Relaxed structures: amorphous Fe73B14Sc13

A learned potential made each cell by melting and quenching, and DFT then relaxed it at 0 K.

A cell of the glass, with its volume free (B13Fe71Sc13), relaxed in r2SCAN:
97
Lattice="10.6605 0 0 0 10.6605 0 0 0 10.6605" pbc="T T T"
Fe 5.397 1.346 0.139
B 10.252 0.286 0.367
Fe 9.433 2.229 0.434
Fe 9.13 9.105 0.389
Fe 6.944 3.074 0.629
Fe 5.148 4.895 0.602
Fe 7.757 0.496 0.701
Sc 3.182 2.895 0.685
Fe 9.155 4.644 1.038
Fe 6.777 8.638 1.218
Fe 0.321 6.353 1.265
Sc 1.133 9.064 1.259
B 5.87 10.444 1.392
Fe 1.229 1.094 1.487
B 6.191 6.593 1.511
Fe 8.459 7.018 1.545
Sc 3.768 7.342 1.48
Fe 7.161 4.953 2.24
Sc 3.678 0.292 2.353
Sc 0.507 3.555 2.354
Fe 8.383 2.887 2.527
Fe 5.401 3.263 2.517
B 5.211 5.584 2.642
Sc 9.515 0.49 2.7
Fe 6.603 1.036 2.838
Fe 3.314 4.647 2.806
Fe 8.144 8.774 3.275
Fe 5.686 9.34 3.284
Fe 1.658 6.511 3.376
Fe 10.473 8.265 3.474
Fe 2.663 8.712 3.54
Fe 2.325 2.319 3.696
Sc 9.442 5.641 3.701
Fe 1.14 10.519 3.67
Fe 6.805 6.759 3.802
Fe 4.422 7.098 3.986
B 9.508 3.142 4.213
B 7.25 10.364 4.345
Fe 7.337 3.902 4.435
Fe 5.216 4.782 4.649
Fe 8.089 1.681 4.793
Sc 4.891 2.039 4.867
Fe 0.711 4.062 5.066
Fe 2.942 5.162 5.135
B 2.748 7.293 5.149
Fe 9.26 10.194 5.117
Fe 0.101 1.657 5.395
Fe 2.34 0.526 5.547
Fe 6.721 8.574 5.529
Fe 1.222 8.813 5.487
Fe 0.785 6.428 5.611
Sc 4.227 9.355 5.681
Sc 9.148 7.73 5.937
Fe 6.587 0.469 6.131
Fe 2.533 2.857 6.136
Fe 9.142 4.03 6.068
Fe 7.136 5.688 6.196
Fe 4.86 6.629 6.337
Fe 6.613 3.08 6.82
Fe 8.72 1.758 7.056
Fe 4.352 4.177 7.053
Fe 10.587 10.142 7.071
Fe 2.537 7.218 7.228
Fe 1.874 4.925 7.393
B 0.56 8.07 7.401
B 6.14 9.461 7.383
Fe 8.128 9.944 7.357
Fe 0.29 3.209 7.475
Fe 10.255 5.923 7.619
Fe 2.361 9.517 7.643
Fe 1.81 1.141 7.749
B 10.485 1.315 8.016
Fe 7.235 7.551 7.991
Sc 4.642 0.882 8.051
Fe 8.233 4.487 8.195
Fe 5.856 5.619 8.338
Fe 4.724 8.321 8.268
Fe 2.791 3.086 8.677
Fe 9.466 8.435 8.668
B 9.478 2.531 8.961
Fe 7.328 1.845 9.102
Fe 5.434 3.452 9.241
Fe 9.181 0.326 9.265
Fe 0.938 7.203 9.311
Fe 6.903 9.635 9.411
Fe 0.696 9.874 9.428
Sc 3.367 5.76 9.469
Fe 0.735 1.732 9.831
Fe 2.842 8.532 9.766
Sc 0.449 4.359 9.854
B 8.482 3.619 9.989
Fe 9.419 6.432 9.964
Fe 2.801 0.411 10.138
B 7.805 7.755 10.099
Fe 5.676 7.308 10.199
Fe 7.276 5.481 10.329
Fe 4.704 9.618 10.598

A cell of the glass, with its volume free (B15Fe75Sc13), relaxed in r2SCAN:
103
Lattice="10.8024 0 0 0 10.8024 0 0 0 10.8024" pbc="T T T"
Sc 5.681 6.762 0.041
Fe 2.996 6.11 0.133
Fe 9.381 1.117 0.263
B 9.014 3.382 0.337
Fe 2.232 10.204 0.29
Fe 7.203 2.558 0.462
B 6.385 9.267 0.584
Fe 9.777 5.327 0.721
B 0.994 6.372 0.909
Fe 8.373 9.801 0.908
Fe 10.085 7.749 1.001
Fe 5.808 0.424 1.316
Fe 4.279 9.387 1.284
Fe 1.41 4.385 1.41
Fe 1.924 8.209 1.406
Fe 1.031 1.691 1.528
Fe 7.386 4.853 1.481
Fe 7.724 7.487 1.605
Fe 10.702 10.151 1.66
Sc 4.579 4.404 1.806
Sc 3.506 1.633 2.02
Sc 9.944 3.305 2.583
Fe 2.661 6.165 2.57
Fe 6.192 2.456 2.705
Sc 8.174 0.716 2.85
Fe 6.419 9.211 2.754
Fe 2.077 10.427 2.828
Fe 0.247 5.998 2.856
Fe 5.715 6.735 2.932
Fe 9.081 8.865 3.177
Fe 8.722 5.844 3.309
B 1.371 1.678 3.453
Fe 0.617 8.383 3.487
Fe 1.986 3.749 3.581
Sc 3.512 8.456 3.738
Fe 6.507 4.585 3.804
Fe 0.059 0.06 4.023
Fe 5.081 0.248 4.024
Fe 4.437 2.992 4.275
Fe 7.506 7.601 4.393
Fe 4.115 5.71 4.684
Fe 1.755 6.461 4.777
Fe 10.78 4.736 4.944
Fe 2.535 1.077 5.01
Fe 0.208 2.34 4.966
B 6.115 6.194 4.965
Fe 7.277 10.076 4.954
Fe 6.61 1.78 5.087
Sc 8.387 3.593 5.233
Fe 10.054 6.966 5.158
Fe 5.509 8.58 5.275
Fe 8.929 0.885 5.429
Fe 1.513 9.075 5.616
Fe 9.476 9.186 5.624
Sc 2.536 3.865 6.135
Fe 7.946 6.046 6.09
Fe 5.496 4.29 6.186
Fe 3.843 10.156 6.164
Fe 3.421 7.683 6.339
Fe 0.305 0.092 6.445
Fe 4.676 1.83 6.371
B 1.086 1.92 6.742
Fe 5.687 6.789 6.797
Fe 6.073 10.694 6.934
Fe 9.918 2.293 7.03
B 3.986 5.723 7.042
Fe 7.41 8.578 7.117
B 9.236 7.296 7.216
Sc 1.112 6.799 7.37
Fe 2.707 1.242 7.519
B 5.02 8.766 7.454
Sc 9.712 4.781 7.791
Fe 10.437 8.94 7.839
Sc 8.646 0.021 8.059
Sc 6.798 2.672 8.116
Fe 1.252 3.244 8.42
Fe 4.051 3.154 8.399
Sc 2.413 9.575 8.379
Fe 5.602 5.228 8.522
Fe 7.672 6.521 8.478
B 6.053 7.784 8.584
Fe 0.387 0.887 8.74
Fe 2.832 5.203 8.686
Fe 3.942 7.279 8.718
Fe 4.716 0.683 8.775
Fe 9.129 2.524 9.212
Fe 9.831 7.083 9.341
Fe 5.162 9.265 9.695
Fe 2.514 1.421 9.933
Fe 7.97 4.685 9.892
Fe 0.759 5.27 9.888
Fe 1.37 7.685 9.948
Fe 7.767 8.505 9.87
Fe 6.929 0.374 10.073
Fe 10.504 9.583 10.123
B 4.425 4.594 10.163
B 6.068 4.172 10.416
B 3.342 8.306 10.491
Fe 4.919 2.3 10.569
Fe 0.2 2.969 10.555
Fe 2.71 3.579 10.567
B 8.257 6.545 10.644
B 0.572 0.619 10.731

A cell of the glass, with its volume free (B13Fe71Sc13), relaxed in r2SCAN:
97
Lattice="10.6526 0 0 0 10.6526 0 0 0 10.6526" pbc="T T T"
B 6.298 4.061 0.015
Fe 1.187 1.59 0.064
B 3.061 2.494 0.234
Fe 5.506 7.825 0.414
Fe 9.253 1.671 0.508
Fe 2.117 4.228 0.624
Sc 10.119 5.778 0.56
Fe 1.825 9.876 0.817
Sc 2.818 6.95 0.967
Fe 8.55 9.891 1.21
B 7.271 0.801 1.274
Fe 8.005 7.531 1.294
Fe 4.039 9.573 1.52
Fe 0.256 3.201 1.642
Fe 7.327 5.216 1.631
Fe 5.24 1.218 1.813
Fe 2.676 1.345 2.036
Sc 4.63 3.923 2.004
Fe 6.358 9.519 1.969
Sc 0.032 8.275 2.073
Fe 7.41 2.777 2.166
Fe 1.177 5.315 2.648
Sc 10.503 0.745 2.841
Fe 9.299 4.261 2.959
Sc 6.094 7.218 3.142
Fe 2.104 9.729 3.16
Fe 7.358 0.488 3.32
Fe 8.821 6.481 3.294
Fe 2.296 3.347 3.426
Fe 8.467 8.869 3.394
Fe 3.732 8.078 3.456
B 3.911 1.933 3.623
Fe 4.634 10.488 3.839
Fe 3.933 5.736 4.023
Fe 5.856 2.127 4.116
Fe 1.612 7.341 4.093
Sc 6.805 4.659 4.29
B 0.07 5.818 4.261
B 6.68 9.446 4.299
Fe 2.105 1.086 4.563
Fe 0.277 3.488 4.668
Sc 8.478 2.313 4.869
Fe 0.401 9.677 4.935
Fe 4.181 3.615 5.076
Fe 9.869 7.599 5.139
Fe 1.984 5.18 5.151
Fe 8.64 10.203 5.344
B 3.338 7.059 5.445
Fe 7.578 7.854 5.505
Fe 5.204 8.522 5.495
Fe 2.817 9.256 5.473
Fe 9.348 5.192 5.624
Fe 6.36 0.222 5.855
Fe 4.176 1.269 5.972
Fe 10.509 1.343 6.113
Fe 2.22 2.907 6.335
Fe 6.368 2.791 6.382
B 7.773 4.294 6.62
Fe 1.775 0.274 6.844
Sc 1.11 7.16 6.807
Sc 5.822 5.879 6.853
Fe 0.628 4.464 7.226
Fe 3.821 7.851 7.227
Fe 8.128 1.025 7.399
Fe 9.305 3.164 7.385
Fe 3.097 5.477 7.382
Fe 4.467 3.454 7.613
Sc 9.94 9.471 7.626
Fe 4.092 10.14 7.704
B 0.987 2.311 7.842
B 2.269 8.941 7.999
Sc 6.573 8.836 8.093
Fe 5.769 1.185 8.206
Sc 9.032 5.964 8.162
Fe 3.138 1.573 8.324
Fe 6.989 3.707 8.561
Fe 10.269 1.204 8.774
B 2.605 7.293 8.757
Fe 2.339 3.605 8.952
Fe 4.682 6.933 9.107
Fe 1.649 10.463 9.123
B 8.586 2.313 9.19
Fe 1.415 5.699 9.297
Fe 8.137 0.015 9.595
Fe 10.579 3.543 9.59
Fe 0.917 8.109 9.697
Fe 3.584 8.936 9.763
Fe 4.444 4.893 9.869
Fe 9.089 8.201 9.914
Fe 4.809 2.672 9.955
Fe 6.887 6.041 9.974
Fe 3.613 0.6 10.425
Fe 6.896 2.013 10.383
Fe 5.789 10.407 10.38
Fe 10.397 10.145 10.534
B 7.219 8.887 10.589
Fe 8.419 3.906 10.65

A cell of the glass, with its volume free (B15Fe75Sc13), relaxed in r2SCAN:
103
Lattice="10.8144 0 0 0 10.8144 0 0 0 10.8144" pbc="T T T"
Fe 0.125 6.742 0.055
Fe 4.058 6.571 0.271
B 6.254 1.339 0.406
Fe 4.11 1.742 0.454
Fe 1.72 1.348 0.892
Fe 8.203 2.571 0.905
Fe 7.082 4.93 0.883
Fe 4.399 4.263 0.957
Fe 9.722 4.56 1.004
Fe 2.124 7.916 1.189
Fe 10.619 8.655 1.303
Sc 1.63 4.118 1.41
Fe 4.504 8.537 1.399
Fe 7.621 0.287 1.515
B 8.931 9.556 1.758
Fe 5.121 0.085 1.878
Fe 10.226 2.313 2.037
Sc 8.713 6.863 1.979
Fe 6.071 2.593 2.145
Fe 6.928 8.935 2.064
Fe 2.64 10.429 2.237
Fe 10.713 -0.001 2.275
Fe 5.94 6.793 2.306
Fe 3.546 6.26 2.728
Fe 3.645 2.246 2.778
B 1.038 9.07 2.817
B 3.648 4.266 2.901
Fe 8.092 4.292 2.979
Fe 5.678 4.677 3.215
Fe 8.202 1.631 3.347
Sc 0.75 6.586 3.255
Fe 1.382 1.835 3.371
Fe 10.504 4.126 3.569
Fe 5.048 9.087 3.582
Fe 2.762 8.37 3.697
Fe 5.93 0.981 3.9
B 7.171 6.155 3.922
B 6.815 3.031 4.176
Fe 2.069 4.173 4.179
Sc 9.527 9.061 4.199
Fe 3.73 0.245 4.384
Fe 1.341 10.337 4.482
Fe 10.154 1.111 4.555
Fe 9.179 5.939 4.722
Fe 5.264 6.928 4.75
Fe 8.789 3.209 5.083
Sc 4.575 3.466 5.212
Fe 2.943 6.247 5.219
Fe 6.956 4.776 5.442
Fe 2.486 1.989 5.523
Sc 6.579 9.812 5.579
Fe 0.321 3.059 5.74
Fe 3.802 9.02 5.738
Fe 6.979 1.748 5.819
Fe 7.415 7.268 5.766
Fe 0.576 5.492 5.934
B 0.713 0.977 6.107
B 10.705 10.327 6.081
Sc 1.081 8.134 6.292
B 2.167 4.043 6.359
Fe 4.668 1.013 6.634
Fe 2.341 10.617 6.772
Fe 5.02 5.647 6.858
B 5.583 7.765 6.868
Fe 9.393 7.177 7.018
B 3.803 7.449 6.985
Fe 9.068 9.495 6.982
Sc 9.322 1.419 7.293
Sc 9.206 4.606 7.308
Fe 2.663 5.812 7.611
Fe 1.466 2.011 7.683
Fe 6.864 0.196 7.828
Fe 3.587 3.311 7.767
Sc 6.438 3.29 7.834
Fe 4.647 9.676 7.902
Fe 7.007 6.165 7.979
Fe 0.933 4.165 8.193
Fe 7.259 8.492 8.221
Fe 0.373 10.586 8.305
Fe 0.32 6.41 8.429
Fe 4.88 7.436 8.864
B 8.582 10.228 8.955
Fe 2.645 0.609 9.137
Fe 5.06 1.256 9.109
Sc 2.31 8.312 9.074
Fe 10.127 8.558 9.061
Fe 4.833 5.106 9.293
B 6.921 5.072 9.649
Fe 7.753 1.356 9.695
B 4.473 3.162 9.681
Fe 8.815 6.345 9.701
Fe 8.614 3.906 9.761
Fe 2.496 3.066 9.854
B 10.587 4.892 9.857
Sc 10.711 2.268 10.007
Fe 2.167 5.554 9.97
Sc 6.13 9.855 10.286
Fe 6.24 3.201 10.463
Fe 6.55 7.053 10.625
Fe 8.432 8.675 10.708
Fe 1.062 10.053 10.696
Fe 3.487 10.068 10.792
Fe 9.543 10.79 10.783
